Relaxed structures from a DFT study of W at the (11-21)[1-100] symmetric tilt grain boundary in hcp Ru

They can include metastable forms and reference structures, such as a clean host or a free molecule. Learned potentials proposed many of the starting structures, and made any amorphous part.

A slab (Ru159W, net moment 0.9 μB), relaxed in r2SCAN with the first 28 atoms held:
160
Lattice="9.3673 0 0 -4.6836 8.9433 0 0 0 37.85" pbc="T T F"
Ru 1.324 0.808 16.659
Ru 6.008 0.808 16.659
Ru -1.018 5.279 16.659
Ru 3.666 5.279 16.659
Ru -0.171 2.824 17.26
Ru 4.512 2.824 17.26
Ru -2.513 7.295 17.26
Ru 2.17 7.295 17.26
Ru 3.639 0.375 17.881
Ru 8.323 0.375 17.881
Ru 1.298 4.847 17.881
Ru 5.981 4.847 17.881
Ru 2.342 2.521 18.608
Ru 7.025 2.521 18.608
Ru 0 6.993 18.608
Ru 4.683 6.993 18.608
Ru 1.017 0.392 19.326
Ru 5.701 0.392 19.326
Ru -1.324 4.863 19.326
Ru 3.359 4.863 19.326
Ru 0.151 2.844 19.934
Ru 4.834 2.844 19.934
Ru -2.191 7.316 19.934
Ru 2.492 7.316 19.934
Ru 3.34 0.829 20.549
Ru 8.024 0.829 20.549
Ru 0.998 5.301 20.549
Ru 5.682 5.301 20.549
Ru 1.372 4.048 6.491
Ru 6.055 4.048 6.491
Ru -0.97 8.52 6.491
Ru 3.713 8.52 6.491
Ru 2.156 1.632 7.057
Ru 6.84 1.632 7.057
Ru -0.186 6.103 7.057
Ru 4.498 6.103 7.057
Ru -0.954 3.68 7.615
Ru 3.73 3.68 7.615
Ru -3.295 8.152 7.615
Ru 1.388 8.152 7.615
Ru -0.177 1.22 8.223
Ru 4.507 1.22 8.223
Ru -2.519 5.691 8.223
Ru 2.165 5.691 8.223
Ru 1.351 3.26 8.921
Ru 6.035 3.26 8.921
Ru -0.99 7.732 8.921
Ru 3.693 7.732 8.921
Ru 2.139 0.818 9.547
Ru 6.823 0.818 9.547
Ru -0.202 5.289 9.547
Ru 4.481 5.289 9.547
Ru -0.976 2.84 10.2
Ru 3.708 2.84 10.2
Ru -3.318 7.312 10.2
Ru 1.366 7.312 10.2
Ru -0.197 0.406 10.841
Ru 4.487 0.406 10.841
Ru -2.538 4.878 10.841
Ru 2.145 4.878 10.841
Ru 1.364 2.434 11.499
Ru 6.047 2.434 11.499
Ru -0.978 6.906 11.499
Ru 3.706 6.906 11.499
Ru -0.194 4.467 12.131
Ru 4.49 4.467 12.131
Ru -2.536 8.939 12.131
Ru 2.148 8.939 12.131
Ru -0.981 2.031 12.767
Ru 3.703 2.031 12.767
Ru -3.322 6.503 12.766
Ru 1.361 6.503 12.766
Ru 2.146 4.063 13.412
Ru 6.83 4.063 13.412
Ru -0.196 8.534 13.412
Ru 4.488 8.534 13.412
Ru 1.364 1.62 14.065
Ru 6.048 1.62 14.065
Ru -0.978 6.091 14.065
Ru 3.706 6.091 14.065
Ru -0.199 3.651 14.716
Ru 4.485 3.651 14.716
Ru -2.541 8.122 14.716
Ru 2.143 8.122 14.716
Ru 3.701 1.198 15.354
Ru 8.385 1.198 15.354
Ru 1.359 5.67 15.354
Ru 6.043 5.67 15.354
Ru 2.177 3.227 15.995
Ru 6.861 3.227 15.995
Ru -0.164 7.698 15.995
Ru 4.519 7.698 15.995
Ru 2.49 3.248 21.213
Ru 7.173 3.248 21.213
Ru 0.148 7.719 21.212
Ru 4.832 7.72 21.213
Ru 5.645 1.221 21.849
Ru 0.96 1.223 21.854
Ru -1.38 5.693 21.851
Ru 3.304 5.692 21.851
Ru 0.176 3.673 22.484
Ru 4.861 3.672 22.486
Ru -2.165 8.143 22.488
Ru 2.519 8.143 22.487
Ru 3.299 1.64 23.14
Ru 7.982 1.64 23.141
Ru 0.957 6.111 23.141
Ru 5.64 6.112 23.142
Ru 2.517 4.081 23.79
Ru 7.202 4.082 23.791
Ru 0.175 8.553 23.787
Ru 4.858 8.551 23.788
Ru 0.956 2.05 24.428
Ru 5.641 2.053 24.433
Ru -1.384 6.526 24.436
Ru 3.299 6.524 24.439
Ru 2.514 0.022 25.075
Ru 7.199 0.02 25.078
Ru 0.172 4.49 25.079
Ru 4.855 4.492 25.077
Ru 3.301 2.457 25.719
Ru 7.98 2.456 25.72
Ru 0.962 6.933 25.712
Ru 5.642 6.926 25.717
Ru 0.176 0.425 26.354
Ru 4.859 0.422 26.352
Ru -2.163 4.896 26.353
Ru 2.517 4.892 26.357
Ru 0.965 2.866 27.007
Ru 5.638 2.861 27.008
Ru -1.389 7.345 27.011
Ru 3.297 7.343 27.004
Ru 0.173 5.304 27.648
Ru 4.858 5.3 27.647
Ru 2.519 0.831 27.65
Ru 7.203 0.825 27.651
Ru -1.397 3.277 28.312
Ru 3.283 3.271 28.303
Ru -3.728 7.743 28.304
Ru 0.953 7.74 28.307
Ru 4.842 1.248 28.926
Ru 0.159 1.255 28.927
Ru -2.183 5.714 28.933
Ru 2.518 5.73 28.931
Ru 5.655 3.676 29.61
Ru -1.375 8.15 29.611
Ru 3.314 8.153 29.642
W 0.954 3.679 29.702
Ru 7.22 1.659 30.232
Ru 0.193 6.157 30.248
Ru 4.885 6.15 30.235
Ru 2.551 1.64 30.254
Ru -1.394 4.076 30.823
Ru 3.333 4.081 30.816
Ru -3.724 8.587 30.79
Ru 0.968 8.591 30.794
Ru 0.175 2.044 31.393
Ru 4.88 2.05 31.37
Ru -2.166 6.513 31.355
Ru 2.506 6.483 31.355

A slab (Ru159W, net moment 0.2 μB), relaxed in r2SCAN with the first 28 atoms held:
160
Lattice="9.3673 0 0 -4.6836 8.9433 0 0 0 37.85" pbc="T T F"
Ru 1.324 0.808 16.659
Ru 6.008 0.808 16.659
Ru -1.018 5.279 16.659
Ru 3.666 5.279 16.659
Ru -0.171 2.824 17.26
Ru 4.512 2.824 17.26
Ru -2.513 7.295 17.26
Ru 2.17 7.295 17.26
Ru 3.639 0.375 17.881
Ru 8.323 0.375 17.881
Ru 1.298 4.847 17.881
Ru 5.981 4.847 17.881
Ru 2.342 2.521 18.608
Ru 7.025 2.521 18.608
Ru 0 6.993 18.608
Ru 4.683 6.993 18.608
Ru 1.017 0.392 19.326
Ru 5.701 0.392 19.326
Ru -1.324 4.863 19.326
Ru 3.359 4.863 19.326
Ru 0.151 2.844 19.934
Ru 4.834 2.844 19.934
Ru -2.191 7.316 19.934
Ru 2.492 7.316 19.934
Ru 3.34 0.829 20.549
Ru 8.024 0.829 20.549
Ru 0.998 5.301 20.549
Ru 5.682 5.301 20.549
Ru 1.371 4.048 6.492
Ru 6.055 4.048 6.491
Ru -0.97 8.52 6.491
Ru 3.713 8.52 6.491
Ru 2.156 1.631 7.057
Ru 6.84 1.631 7.057
Ru -0.186 6.104 7.057
Ru 4.498 6.103 7.057
Ru -0.954 3.68 7.615
Ru 3.73 3.68 7.615
Ru -3.296 8.152 7.615
Ru 1.388 8.151 7.615
Ru -0.177 1.22 8.222
Ru 4.507 1.22 8.223
Ru -2.519 5.691 8.223
Ru 2.165 5.691 8.223
Ru 1.351 3.26 8.921
Ru 6.035 3.26 8.921
Ru -0.991 7.732 8.922
Ru 3.693 7.732 8.921
Ru 2.139 0.818 9.547
Ru 6.823 0.818 9.547
Ru -0.202 5.289 9.547
Ru 4.481 5.289 9.547
Ru -0.976 2.84 10.2
Ru 3.707 2.84 10.2
Ru -3.318 7.311 10.2
Ru 1.366 7.312 10.2
Ru -0.197 0.406 10.841
Ru 4.487 0.406 10.841
Ru -2.538 4.878 10.841
Ru 2.145 4.878 10.841
Ru 1.364 2.434 11.499
Ru 6.047 2.434 11.499
Ru -0.978 6.906 11.499
Ru 3.705 6.906 11.499
Ru -0.194 4.467 12.131
Ru 4.49 4.467 12.131
Ru -2.536 8.939 12.131
Ru 2.148 8.939 12.131
Ru -0.981 2.031 12.767
Ru 3.703 2.031 12.766
Ru -3.323 6.503 12.767
Ru 1.361 6.503 12.766
Ru 2.146 4.063 13.412
Ru 6.83 4.063 13.412
Ru -0.196 8.534 13.412
Ru 4.488 8.534 13.412
Ru 1.364 1.62 14.066
Ru 6.048 1.62 14.065
Ru -0.978 6.091 14.065
Ru 3.706 6.091 14.065
Ru -0.199 3.651 14.716
Ru 4.485 3.651 14.715
Ru -2.541 8.122 14.716
Ru 2.142 8.122 14.716
Ru 3.701 1.198 15.354
Ru 8.385 1.198 15.355
Ru 1.359 5.67 15.354
Ru 6.043 5.67 15.354
Ru 2.178 3.227 15.995
Ru 6.861 3.227 15.995
Ru -0.164 7.698 15.995
Ru 4.519 7.698 15.996
Ru 2.489 3.248 21.213
Ru 7.174 3.247 21.213
Ru 0.148 7.719 21.212
Ru 4.833 7.72 21.215
Ru 0.962 1.221 21.849
Ru 5.645 1.221 21.849
Ru -1.38 5.693 21.85
Ru 3.304 5.692 21.851
Ru 0.177 3.671 22.486
Ru 4.861 3.671 22.487
Ru -2.165 8.143 22.487
Ru 2.519 8.143 22.486
Ru 3.298 1.641 23.144
Ru 7.981 1.64 23.144
Ru 0.957 6.112 23.139
Ru 5.641 6.109 23.139
Ru 2.518 4.083 23.79
Ru 7.201 4.081 23.79
Ru 0.175 8.55 23.787
Ru 4.861 8.55 23.785
Ru 0.959 2.055 24.435
Ru 5.641 2.051 24.434
Ru -1.385 6.524 24.439
Ru 3.299 6.526 24.436
Ru 2.518 0.02 25.081
Ru 7.195 0.021 25.082
Ru 0.168 4.498 25.073
Ru 4.856 4.491 25.075
Ru 3.298 2.455 25.719
Ru 7.985 2.456 25.719
Ru 0.959 6.924 25.715
Ru 5.643 6.927 25.717
Ru 0.166 0.417 26.341
Ru 4.861 0.416 26.347
Ru -2.164 4.896 26.348
Ru 2.523 4.901 26.354
Ru 0.959 2.868 27.008
Ru 5.639 2.865 27.006
Ru -1.387 7.335 27.013
Ru 3.296 7.338 27.012
Ru 7.203 0.826 27.648
Ru 2.531 0.828 27.663
Ru 0.177 5.292 27.655
Ru 4.859 5.295 27.651
Ru -1.396 3.275 28.309
Ru 3.296 3.276 28.308
Ru -3.735 7.744 28.306
Ru 0.956 7.75 28.308
W 0.169 1.243 28.944
Ru 4.849 1.249 28.935
Ru -2.174 5.723 28.932
Ru 2.51 5.712 28.925
Ru 0.979 3.694 29.643
Ru 5.661 3.687 29.624
Ru -1.362 8.146 29.634
Ru 3.302 8.133 29.627
Ru 4.887 6.149 30.229
Ru 0.199 6.154 30.241
Ru 2.548 1.664 30.252
Ru 7.224 1.68 30.27
Ru -1.377 4.094 30.793
Ru 3.315 4.091 30.8
Ru -3.702 8.569 30.818
Ru 0.969 8.568 30.802
Ru 0.174 2.037 31.371
Ru 4.873 2.053 31.36
Ru -2.164 6.482 31.366
Ru 2.508 6.482 31.371

A slab (Ru159W, net moment 0.6 μB), relaxed in r2SCAN with the first 28 atoms held:
160
Lattice="9.3673 0 0 -4.6836 8.9433 0 0 0 37.85" pbc="T T F"
Ru 1.324 0.808 16.659
Ru 6.008 0.808 16.659
Ru -1.018 5.279 16.659
Ru 3.666 5.279 16.659
Ru -0.171 2.824 17.26
Ru 4.512 2.824 17.26
Ru -2.513 7.295 17.26
Ru 2.17 7.295 17.26
Ru 3.639 0.375 17.881
Ru 8.323 0.375 17.881
Ru 1.298 4.847 17.881
Ru 5.981 4.847 17.881
Ru 2.342 2.521 18.608
Ru 7.025 2.521 18.608
Ru 0 6.993 18.608
Ru 4.683 6.993 18.608
Ru 1.017 0.392 19.326
Ru 5.701 0.392 19.326
Ru -1.324 4.863 19.326
Ru 3.359 4.863 19.326
Ru 0.151 2.844 19.934
Ru 4.834 2.844 19.934
Ru -2.191 7.316 19.934
Ru 2.492 7.316 19.934
Ru 3.34 0.829 20.549
Ru 8.024 0.829 20.549
Ru 0.998 5.301 20.549
Ru 5.682 5.301 20.549
Ru 1.371 4.048 6.491
Ru 6.055 4.048 6.491
Ru -0.971 8.519 6.491
Ru 3.713 8.52 6.491
Ru 2.156 1.631 7.057
Ru 6.84 1.631 7.057
Ru -0.186 6.103 7.057
Ru 4.498 6.103 7.057
Ru -0.954 3.68 7.615
Ru 3.73 3.68 7.615
Ru -3.296 8.151 7.615
Ru 1.388 8.152 7.615
Ru -0.177 1.22 8.223
Ru 4.507 1.22 8.223
Ru -2.519 5.691 8.223
Ru 2.165 5.691 8.223
Ru 1.351 3.26 8.921
Ru 6.035 3.26 8.921
Ru -0.991 7.732 8.921
Ru 3.693 7.732 8.921
Ru 2.139 0.818 9.547
Ru 6.823 0.818 9.547
Ru -0.202 5.289 9.547
Ru 4.481 5.289 9.547
Ru -0.976 2.84 10.2
Ru 3.707 2.84 10.2
Ru -3.318 7.311 10.2
Ru 1.366 7.312 10.2
Ru -0.197 0.406 10.841
Ru 4.487 0.406 10.841
Ru -2.538 4.878 10.841
Ru 2.145 4.878 10.841
Ru 1.364 2.434 11.499
Ru 6.047 2.434 11.499
Ru -0.978 6.906 11.499
Ru 3.706 6.906 11.499
Ru -0.194 4.467 12.131
Ru 4.49 4.467 12.131
Ru -2.536 8.939 12.131
Ru 2.148 8.939 12.131
Ru -0.981 2.031 12.766
Ru 3.703 2.031 12.766
Ru -3.322 6.503 12.766
Ru 1.361 6.503 12.766
Ru 2.146 4.062 13.412
Ru 6.83 4.063 13.412
Ru -0.196 8.534 13.412
Ru 4.488 8.534 13.412
Ru 1.364 1.619 14.065
Ru 6.048 1.619 14.065
Ru -0.978 6.091 14.065
Ru 3.706 6.091 14.066
Ru -0.199 3.651 14.716
Ru 4.485 3.65 14.716
Ru -2.541 8.122 14.716
Ru 2.143 8.122 14.716
Ru 3.701 1.198 15.355
Ru 8.384 1.198 15.355
Ru 1.359 5.67 15.354
Ru 6.043 5.67 15.354
Ru 2.178 3.226 15.995
Ru 6.861 3.226 15.995
Ru -0.164 7.698 15.995
Ru 4.519 7.698 15.995
Ru 2.49 3.248 21.213
Ru 7.174 3.247 21.212
Ru 0.148 7.719 21.212
Ru 4.831 7.719 21.212
Ru 0.962 1.222 21.851
Ru 5.646 1.222 21.85
Ru -1.38 5.694 21.85
Ru 3.303 5.692 21.85
Ru 0.177 3.671 22.488
Ru 4.861 3.672 22.488
Ru -2.163 8.145 22.491
Ru 2.519 8.143 22.485
Ru 3.3 1.641 23.139
Ru 7.981 1.64 23.141
Ru 0.957 6.111 23.142
Ru 5.64 6.111 23.143
Ru 2.517 4.08 23.789
Ru 7.2 4.081 23.789
Ru 0.175 8.553 23.789
Ru 4.858 8.552 23.788
Ru 0.957 2.052 24.436
Ru 5.64 2.054 24.438
Ru -1.383 6.52 24.435
Ru 3.299 6.526 24.432
Ru 2.517 0.016 25.066
Ru 7.197 0.02 25.074
Ru 0.173 4.492 25.078
Ru 4.855 4.494 25.077
Ru 3.3 2.456 25.72
Ru 7.985 2.455 25.714
Ru 0.957 6.926 25.72
Ru 5.642 6.929 25.714
Ru 0.176 0.424 26.355
Ru 4.862 0.423 26.355
Ru -2.164 4.893 26.353
Ru 2.514 4.9 26.351
Ru 0.954 2.866 27.013
Ru 5.64 2.873 27.008
Ru -1.386 7.34 27.009
Ru 3.297 7.334 27.009
Ru 2.505 0.83 27.642
Ru 7.206 0.823 27.651
Ru 0.178 5.3 27.652
Ru 4.864 5.318 27.653
Ru -1.39 3.278 28.303
Ru 3.295 3.266 28.31
Ru -3.729 7.749 28.303
Ru 0.951 7.748 28.307
Ru 0.159 1.243 28.918
Ru 4.88 1.254 28.925
Ru -2.188 5.706 28.927
Ru 2.504 5.708 28.934
Ru 0.969 3.678 29.633
Ru 5.653 3.671 29.635
Ru -1.373 8.163 29.627
Ru 3.306 8.153 29.618
Ru 7.235 1.673 30.234
Ru 0.194 6.145 30.247
Ru 4.892 6.152 30.22
W 2.576 1.665 30.267
Ru -1.374 4.105 30.794
Ru 3.336 4.111 30.819
Ru -3.735 8.577 30.814
Ru 0.964 8.567 30.799
Ru 0.195 2.002 31.387
Ru 4.83 2.032 31.383
Ru -2.154 6.524 31.353
Ru 2.522 6.524 31.356
